Relaxed structures from a DFT study of these cases:
- cleavage on the (0001) plane of Ru (P63/mmc)
- the (0001) surface of Ru (P63/mmc); cut between atomic planes 2.13 Å apart

They can include metastable forms, forms that only their symmetry keeps from distorting, and reference structures, such as a clean host or a free molecule. Many lattices were held, and may come from another functional. Learned potentials proposed many of the starting structures, and made any amorphous part.

The crystal (Ru), relaxed in r2SCAN with the lattice free:
{"group": "P6_3/mmc", "cell": {"a": 2.704, "c": 4.26}, "sites": [["Ru", "2c", "1/3", "2/3", 0.25]]}

A slab (8 Ru atoms), relaxed in r2SCAN with the first 2 atoms held:
8
Lattice="2.7042 0 0 1.3521 2.3419 0 0 0 27.4" pbc="T T F"
Ru 1.352 0.781 12.64
Ru 2.704 1.562 14.77
Ru 2.704 1.562 6.33
Ru 1.352 0.781 8.377
Ru 2.704 1.562 10.511
Ru 1.352 0.781 16.899
Ru 2.704 1.562 19.034
Ru 1.352 0.781 21.08

The crystal (Ru), relaxed in PBEsol with the lattice free:
{"group": "P6_3/mmc", "cell": {"a": 2.692, "c": 4.247}, "sites": [["Ru", "2c", "1/3", "2/3", 0.25]]}

The crystal (Ru), relaxed in RPBE with the lattice free:
{"group": "P6_3/mmc", "cell": {"a": 2.735, "c": 4.311}, "sites": [["Ru", "2c", "1/3", "2/3", 0.25]]}
